Relaxed structures from a DFT study of one Re atom on free-standing monolayer 1H-MoS2 with O in place of one S of the upper face

They can include metastable forms and reference structures, such as a clean host or a free molecule. Learned potentials proposed many of the starting structures, and made any amorphous part.

A slab (Mo27OReS53, net moment 3 μB), relaxed in r2SCAN+rVV10:
82
Lattice="14.2758 8.2421 0 -14.2758 8.2421 0 0 0 17" pbc="T T F"
S -13.649 8.095 6.6
S 10.448 8.092 6.701
S -1.578 13.968 6.88
S 9.319 5.418 7.012
S -3.185 11.02 7.04
S 0.009 11.013 7.035
S 1.765 13.653 6.976
S 1.636 2.767 7.105
S -3.171 5.444 7.132
S -0.008 5.433 7.134
S -9.436 5.48 7.117
S -6.333 5.503 7.138
S 3.156 5.495 7.149
S 6.261 5.487 7.144
S -7.887 8.242 7.145
S -4.752 8.244 7.109
S -1.588 8.225 7.083
S 1.575 8.235 7.113
Re 12.678 8.208 7.069
S -10.915 8.265 7.091
S 7.739 8.255 7.141
S -6.387 10.97 7.122
S 3.202 10.965 7.119
S 9.462 11.012 7.119
S 4.77 2.758 7.156
S 4.706 8.235 7.163
S 6.324 10.988 7.159
S -1.607 2.411 7.309
Mo 10.888 6.43 8.443
Mo 0.235 14.717 8.394
Mo -1.58 12.009 8.526
Mo -11.037 6.404 8.626
Mo -12.567 9.141 8.57
Mo -3.156 9.19 8.624
Mo -0.019 9.187 8.624
Mo 9.372 9.184 8.635
Mo -4.782 11.914 8.623
Mo 1.599 11.925 8.614
Mo -3.218 3.614 8.698
Mo 0.026 3.602 8.703
Mo -6.361 3.68 8.703
Mo 3.174 3.664 8.706
Mo 6.334 3.667 8.709
Mo -7.899 6.417 8.704
Mo -4.739 6.419 8.679
Mo -1.587 6.392 8.662
Mo 1.559 6.409 8.683
Mo 4.712 6.41 8.725
Mo 7.852 6.397 8.671
Mo -9.454 9.164 8.713
Mo -6.319 9.159 8.691
Mo 3.133 9.159 8.697
Mo 6.263 9.164 8.734
Mo 4.756 11.914 8.698
Mo -1.387 0.869 9.142
O -14.043 8.182 9.643
S -1.55 13.941 9.928
S -3.108 11.078 10.13
S -0.059 11.079 10.129
S 1.579 13.793 10.139
S 1.602 2.667 10.228
S -9.51 5.509 10.242
S -3.17 5.489 10.227
S -0.009 5.477 10.229
S 9.511 5.505 10.167
S -11.084 8.228 10.211
S 7.872 8.235 10.249
S 10.995 8.186 10.168
S -4.701 8.272 10.221
S -1.589 8.267 10.186
S 1.518 8.266 10.225
S -6.312 11.002 10.233
S 3.125 11.016 10.228
S 9.475 10.97 10.246
S 4.764 2.754 10.273
S -6.315 5.515 10.257
S 3.122 5.493 10.268
S 6.315 5.494 10.27
S -7.883 8.245 10.272
S 4.686 8.245 10.288
S 6.32 11.015 10.274
S -1.587 2.887 10.4

A slab (Mo27OReS53, net moment 3 μB), relaxed in r2SCAN+rVV10:
82
Lattice="14.2758 8.2421 0 -14.2758 8.2421 0 0 0 17" pbc="T T F"
S -0.031 0.193 6.777
S -1.63 2.948 6.869
S 1.579 2.964 6.861
S 9.271 5.354 6.946
S 4.989 13.58 6.946
S 6.249 5.447 7.027
S -6.281 5.454 7.029
S -3.19 5.558 7.003
S -0.023 5.635 6.969
S 3.153 5.554 7.004
S -11.18 8.158 7.04
S -7.976 8.19 7.032
S -4.806 8.239 7.03
S 4.772 8.229 7.031
S 7.931 8.187 7.027
S 11.089 8.183 7.027
S -1.62 8.304 7.017
S 1.583 8.298 7.019
S -9.573 10.943 7.012
S -6.451 10.911 7.027
S 3.234 10.947 7.038
S 6.422 10.901 7.03
S -3.254 10.965 7.032
S -0.011 11.025 7.028
S 9.529 10.957 7.008
S 1.819 13.624 6.957
S -1.818 13.662 6.959
Mo -1.546 1.221 8.436
Mo 1.491 1.259 8.44
Mo -3.171 3.712 8.542
Mo 3.128 3.711 8.543
Mo -0.027 3.797 8.496
Mo -3.516 14.41 8.548
Re -1.144 15.235 8.489
Mo 1.216 15.28 8.492
Mo 6.256 3.612 8.586
Mo -7.86 6.341 8.59
Mo 7.833 6.34 8.585
Mo -4.75 6.416 8.587
Mo 4.718 6.409 8.587
Mo -1.606 6.473 8.56
Mo 1.565 6.468 8.56
Mo -9.583 9.112 8.564
Mo -6.413 9.107 8.595
Mo 3.198 9.144 8.59
Mo 6.377 9.098 8.597
Mo 9.529 9.125 8.559
Mo -3.229 9.16 8.587
Mo -0.019 9.196 8.577
Mo -4.897 11.838 8.587
Mo 1.623 11.85 8.58
Mo 4.877 11.823 8.594
Mo -1.644 11.874 8.576
Mo 7.984 11.858 8.588
Mo 3.516 14.377 8.561
O -0.023 0.292 9.544
S -11.305 8.164 10.008
S 11.227 8.179 9.998
S 4.658 2.697 10.12
S -1.567 2.859 10.112
S 1.516 2.878 10.122
S -3.162 5.522 10.127
S 3.125 5.518 10.127
S -0.024 5.572 10.106
S -8.007 8.196 10.138
S 7.969 8.19 10.139
S -1.611 8.281 10.133
S 1.571 8.274 10.133
S 9.577 10.947 10.123
S -3.241 10.974 10.135
S -0.013 11.021 10.128
S 3.219 10.954 10.139
S -1.751 13.707 10.133
S 1.75 13.669 10.143
S 6.25 5.445 10.15
S 9.309 5.374 10.205
S -6.277 5.452 10.153
S -4.798 8.235 10.153
S 4.766 8.221 10.157
S -6.453 10.919 10.156
S 6.429 10.907 10.162
S 4.957 13.597 10.223

A slab (Mo27OReS53, net moment 3 μB), relaxed in r2SCAN+rVV10:
82
Lattice="14.2758 8.2421 0 -14.2758 8.2421 0 0 0 17" pbc="T T F"
S 13.821 8.336 5.84
Re -13.545 7.923 7.53
S -4.737 2.735 7.936
S -1.523 2.688 7.931
S -6.347 5.497 7.948
S -11.187 8.242 7.88
S 11.188 8.227 7.935
S 4.729 13.742 7.947
S 1.479 13.842 7.887
S 1.599 2.732 8.029
S 4.749 2.774 7.999
S -3.153 5.477 7.959
S 0.011 5.494 7.984
S 3.172 5.483 8.006
S 6.346 5.494 7.989
S -4.753 8.242 7.975
S -1.583 8.246 7.989
S 1.583 8.239 7.994
S 4.762 8.237 7.98
S 7.959 8.234 7.96
S -7.953 8.262 7.967
S -6.342 10.995 7.985
S -3.161 10.993 8.002
S -0.01 10.992 8.004
S 3.147 10.997 7.97
S 6.345 10.983 7.951
S -4.751 13.729 7.977
S -1.579 13.718 8.003
Mo -1.4 0.817 9.419
Mo -3.14 3.618 9.491
Mo 0.004 3.649 9.531
Mo -6.334 3.657 9.496
Mo -7.951 6.414 9.498
Mo -4.755 6.393 9.512
Mo -1.583 6.402 9.531
Mo 4.764 6.413 9.547
Mo 7.946 6.413 9.529
Mo -9.554 9.174 9.526
Mo -6.351 9.154 9.526
Mo -3.174 9.153 9.545
Mo 3.176 9.165 9.535
Mo 6.366 9.159 9.516
Mo 9.574 9.154 9.493
Mo -7.928 11.905 9.548
Mo -4.756 11.905 9.547
Mo 1.578 11.922 9.546
Mo 4.75 11.908 9.504
Mo -3.152 14.655 9.522
Mo 3.124 14.675 9.494
Mo 1.577 0.911 9.606
Mo 3.175 3.662 9.58
Mo 1.588 6.409 9.555
Mo 0.001 9.159 9.554
Mo -1.585 11.91 9.573
Mo -0.024 14.663 9.558
O -14.235 8.22 10.593
S -1.544 2.627 11.025
S -4.731 2.733 11.046
S 11.234 8.266 11.022
S 4.729 13.748 11.042
S -3.167 5.447 11.062
S -6.356 5.486 11.053
S -0.013 5.483 11.094
S 3.178 5.507 11.118
S 6.361 5.503 11.097
S 9.529 5.511 11.087
S -11.117 8.219 11.112
S -7.956 8.242 11.066
S -4.768 8.218 11.081
S -1.59 8.229 11.099
S 1.596 8.248 11.103
S 4.78 8.259 11.086
S 7.98 8.258 11.065
S -9.511 10.973 11.112
S -6.342 10.978 11.098
S -3.181 10.983 11.113
S 0.014 10.996 11.114
S 3.176 11.005 11.082
S 6.355 10.999 11.058
S -1.619 13.768 11.144
S 1.571 13.774 11.095
S 1.539 2.769 11.16

A slab (Mo27OReS53, net moment 3 μB), relaxed in r2SCAN+rVV10:
82
Lattice="14.2758 8.2421 0 -14.2758 8.2421 0 0 0 17" pbc="T T F"
S 0.002 0.722 5.826
Re -0.003 15.854 7.437
S -1.583 2.662 7.905
S 1.581 2.662 7.905
S -6.343 5.485 7.939
S -3.166 5.462 7.922
S -0.001 5.472 7.899
S 3.164 5.462 7.922
S 6.341 5.485 7.939
S -11.125 8.219 7.918
S -7.939 8.234 7.944
S -4.755 8.237 7.937
S -1.585 8.24 7.926
S 1.583 8.24 7.926
S 4.753 8.237 7.937
S 7.936 8.233 7.944
S 11.123 8.218 7.918
S -9.517 10.972 7.929
S -6.336 10.986 7.946
S 6.334 10.986 7.945
S 9.515 10.971 7.929
S -3.144 11.02 7.959
S -0.001 11.014 7.957
S 3.142 11.021 7.958
S -4.75 13.74 7.964
S 4.748 13.74 7.964
S -1.503 13.902 8.01
S 1.5 13.904 8.01
Mo -0.001 3.612 9.434
Mo -12.788 9.036 9.408
Mo 12.785 9.036 9.408
Mo -3.157 3.616 9.475
Mo 3.155 3.616 9.476
Mo -11.096 6.434 9.539
Mo -7.926 6.404 9.502
Mo -4.745 6.393 9.486
Mo -1.579 6.387 9.468
Mo 1.577 6.387 9.468
Mo 4.743 6.393 9.486
Mo 7.924 6.404 9.503
Mo 11.094 6.434 9.54
Mo -6.346 9.149 9.496
Mo 6.343 9.15 9.496
Mo -9.54 9.152 9.492
Mo -3.164 9.157 9.488
Mo -0.001 9.157 9.487
Mo 3.162 9.158 9.488
Mo 9.538 9.152 9.492
Mo -7.938 11.894 9.495
Mo -4.752 11.907 9.509
Mo -1.56 11.936 9.527
Mo 1.557 11.936 9.527
Mo 4.75 11.907 9.508
Mo 7.936 11.894 9.494
Mo -0.001 14.697 9.752
O 14.275 8.24 10.611
S -4.74 2.735 11.044
S -1.538 2.651 10.994
S 1.536 2.65 10.994
S 4.738 2.735 11.045
S -0.001 5.441 11.009
S -6.327 5.485 11.049
S -3.149 5.457 11.029
S 3.147 5.457 11.029
S 6.325 5.485 11.049
S -4.748 8.229 11.042
S -1.581 8.219 11.034
S 1.58 8.219 11.034
S 4.746 8.229 11.042
S -11.177 8.266 11.043
S 11.175 8.266 11.043
S -9.497 5.493 11.072
S 9.495 5.493 11.072
S -7.944 8.241 11.051
S 7.942 8.241 11.051
S -6.348 10.98 11.054
S -3.158 10.984 11.057
S -0.001 10.983 11.068
S 3.156 10.984 11.056
S 6.346 10.98 11.053
S -1.653 13.739 11.174
S 1.652 13.739 11.174

A slab (Mo27OReS53, net moment 1 μB), relaxed in r2SCAN+rVV10:
82
Lattice="14.2758 8.2421 0 -14.2758 8.2421 0 0 0 17" pbc="T T F"
S -0.019 0.121 6.49
S -4.794 2.769 6.736
S -1.635 2.816 6.657
S 1.614 2.774 6.702
S -0.014 5.535 6.73
S 11.053 8.25 6.673
S -1.621 13.682 6.699
S -6.371 5.521 6.798
S -3.206 5.541 6.757
S 3.181 5.484 6.769
S 6.352 5.462 6.795
S -11.115 8.196 6.824
S 1.572 8.244 6.774
S 4.769 8.217 6.769
S 7.917 8.224 6.759
S -7.966 8.258 6.847
S -4.782 8.275 6.825
S -1.61 8.271 6.795
S -9.511 10.949 6.82
S -6.342 10.984 6.832
S -3.154 11.003 6.831
S 0.01 10.983 6.821
S 3.181 10.979 6.798
S 6.333 10.99 6.781
S -4.766 13.718 6.776
S 4.733 13.743 6.841
S 1.579 13.707 6.856
Mo -1.6 0.953 8.144
Mo -0.092 14.848 8.071
Mo 1.492 0.939 8.209
Mo -0.018 3.672 8.241
Mo -6.351 3.666 8.328
Mo -3.189 3.681 8.274
Mo 3.158 3.652 8.325
Mo -1.601 6.416 8.317
Mo 1.578 6.4 8.312
Mo 4.763 6.391 8.335
Mo 7.941 6.406 8.336
Mo 11.125 6.439 8.275
Mo 3.185 9.12 8.325
Mo 6.351 9.146 8.326
Mo 9.518 9.168 8.281
Mo -7.94 6.413 8.379
Mo -4.771 6.423 8.352
Mo -9.573 9.14 8.4
Mo -0.008 9.146 8.358
Mo -6.364 9.166 8.397
Mo -3.177 9.171 8.378
Mo 1.593 11.832 8.399
Mo -7.936 11.894 8.376
Mo -4.746 11.92 8.373
Mo -1.542 11.928 8.374
Mo 4.768 11.886 8.365
Mo 3.154 14.6 8.428
O -0.079 0.127 9.274
S -1.585 2.713 9.775
S 1.514 2.719 9.816
S -0.014 5.464 9.845
S 11.168 8.286 9.791
S -4.743 2.745 9.851
S 4.715 2.747 9.923
S -6.338 5.482 9.91
S -3.171 5.478 9.872
S 3.155 5.48 9.879
S 6.352 5.5 9.906
S 9.57 5.54 9.885
S -7.97 8.241 9.949
S -4.763 8.241 9.933
S -1.591 8.22 9.909
S 1.591 8.209 9.887
S 4.774 8.215 9.885
S 7.96 8.25 9.87
S 3.215 10.887 9.908
S -6.34 11.008 9.941
S -3.147 11.025 9.93
S -0.004 10.964 9.945
S 6.366 10.966 9.898
S 4.796 13.712 9.943
S -1.421 13.897 9.927
S -11.343 8.216 9.95
S 1.927 13.399 10.279
Re 0.538 15.05 10.51

A slab (Mo27OReS53, net moment 3 μB), relaxed in r2SCAN+rVV10:
82
Lattice="14.2758 8.2421 0 -14.2758 8.2421 0 0 0 17" pbc="T T F"
S 0.193 16.362 6.699
S -1.56 3.097 6.793
S 10.804 8.028 6.793
S 1.604 2.747 7.022
S -6.341 5.499 7.007
S 0.031 5.539 7.047
S 3.17 5.483 7.047
S 6.325 5.471 7.043
S -3.188 5.56 7.016
S -11.039 8.235 6.959
S -7.911 8.238 7.016
S 1.583 8.241 7.045
S 4.733 8.214 7.037
S 7.858 8.207 7.016
S -4.756 8.263 7.037
S -1.585 8.256 7.043
S -9.512 10.989 7.033
S -6.354 10.977 7.045
S -3.173 10.982 7.048
S -0.006 10.97 7.033
S 3.177 10.959 7.016
S 6.334 10.968 7.007
S 9.496 10.991 7.002
S -4.791 13.672 7.047
S -1.586 13.706 7.023
S 1.615 13.669 6.959
S 4.783 13.712 6.988
Re 12.608 9.194 7.382
Mo -3.186 3.712 8.539
Mo -12.649 9.092 8.483
Mo 9.459 9.129 8.539
Mo 0.068 14.634 8.484
Mo 3.186 14.634 8.519
Mo 3.17 3.64 8.594
Mo 0.01 3.686 8.579
Mo -7.929 6.4 8.562
Mo -4.769 6.428 8.579
Mo -1.587 6.43 8.593
Mo 1.596 6.42 8.609
Mo 4.748 6.39 8.605
Mo 7.905 6.385 8.593
Mo -9.504 9.138 8.567
Mo 3.168 9.15 8.596
Mo 6.315 9.142 8.579
Mo -6.349 9.15 8.596
Mo -3.17 9.161 8.605
Mo 0 9.157 8.603
Mo -7.94 11.889 8.603
Mo -4.771 11.876 8.609
Mo -1.577 11.903 8.594
Mo 1.601 11.888 8.567
Mo 4.76 11.893 8.562
Mo 7.92 11.901 8.553
Mo -3.197 14.617 8.579
Mo 12.883 9.036 9.595
O 0.256 16.326 9.652
S 1.565 2.66 10.096
S -6.354 5.481 10.123
S -3.196 5.511 10.126
S 0.013 5.506 10.145
S -11.114 8.214 10.086
S -7.939 8.217 10.136
S 7.896 8.239 10.126
S -9.527 10.957 10.146
S 0.015 10.998 10.146
S 3.181 10.993 10.136
S 6.342 10.989 10.123
S 9.515 10.98 10.075
S -4.771 13.704 10.145
S 1.597 13.744 10.087
S 4.749 13.732 10.105
S -1.53 13.783 10.097
S 3.167 5.466 10.164
S 6.334 5.477 10.163
S -4.764 8.241 10.153
S -1.585 8.245 10.163
S 1.588 8.249 10.165
S 4.748 8.232 10.153
S -6.359 10.968 10.165
S -3.16 10.992 10.164
S -1.612 2.977 10.301
S 10.883 8.134 10.301

A slab (Mo27OReS53, net moment 3 μB), relaxed in r2SCAN+rVV10:
82
Lattice="14.2758 8.2421 0 -14.2758 8.2421 0 0 0 17" pbc="T T F"
S -0.012 0.23 6.698
S -1.924 13.587 6.793
S 1.9 13.586 6.793
S -1.634 2.808 6.958
S 1.61 2.808 6.958
S 4.758 2.754 7.033
S -9.466 5.501 7.047
S -6.351 5.494 7.046
S -3.2 5.516 7.016
S -0.012 5.53 6.988
S 3.176 5.516 7.016
S 6.327 5.494 7.046
S 9.442 5.501 7.048
S -7.945 8.248 7.048
S -4.799 8.236 7.037
S -1.614 8.245 7.007
S 1.59 8.245 7.008
S 4.775 8.236 7.037
S 7.921 8.248 7.048
S -11.097 8.259 7.022
S 11.073 8.259 7.023
S -3.242 10.945 7.016
S 3.218 10.945 7.016
S -6.378 10.986 7.043
S -0.012 10.972 7.002
S 6.354 10.985 7.043
S 9.494 10.996 7.033
Re -0.012 14.565 7.381
Mo -1.571 0.986 8.483
Mo 1.547 0.986 8.483
Mo -0.012 3.686 8.519
Mo -1.643 11.871 8.539
Mo 1.619 11.871 8.539
Mo -6.348 3.666 8.604
Mo -3.183 3.686 8.567
Mo 3.159 3.686 8.567
Mo 6.324 3.666 8.604
Mo -11.082 6.409 8.579
Mo -7.92 6.416 8.609
Mo -4.771 6.412 8.596
Mo -1.599 6.419 8.562
Mo 1.575 6.419 8.563
Mo 4.747 6.412 8.596
Mo 7.896 6.416 8.61
Mo 11.058 6.409 8.58
Mo -3.204 9.142 8.58
Mo 3.18 9.142 8.58
Mo -9.541 9.169 8.594
Mo -6.37 9.161 8.606
Mo -0.012 9.153 8.553
Mo 6.346 9.161 8.606
Mo 9.517 9.169 8.594
Mo -4.796 11.897 8.594
Mo 4.772 11.897 8.594
Mo -0.012 14.883 9.594
O -0.012 0.303 9.651
S -4.747 2.758 10.146
S -1.577 2.755 10.086
S 1.553 2.754 10.086
S 4.723 2.757 10.146
S -9.504 5.503 10.145
S -3.167 5.502 10.136
S -0.012 5.49 10.105
S 3.143 5.502 10.136
S 9.48 5.502 10.145
S -1.591 8.242 10.123
S 1.567 8.242 10.123
S -11.193 8.269 10.096
S 11.169 8.269 10.097
S -3.195 10.962 10.126
S -0.012 10.994 10.076
S 3.171 10.962 10.126
S -6.34 5.495 10.165
S 6.316 5.495 10.166
S -4.775 8.24 10.154
S 4.751 8.24 10.154
S -7.961 8.253 10.164
S 7.937 8.253 10.165
S -6.369 10.991 10.163
S 6.345 10.991 10.164
S -1.793 13.601 10.302
S 1.769 13.601 10.301
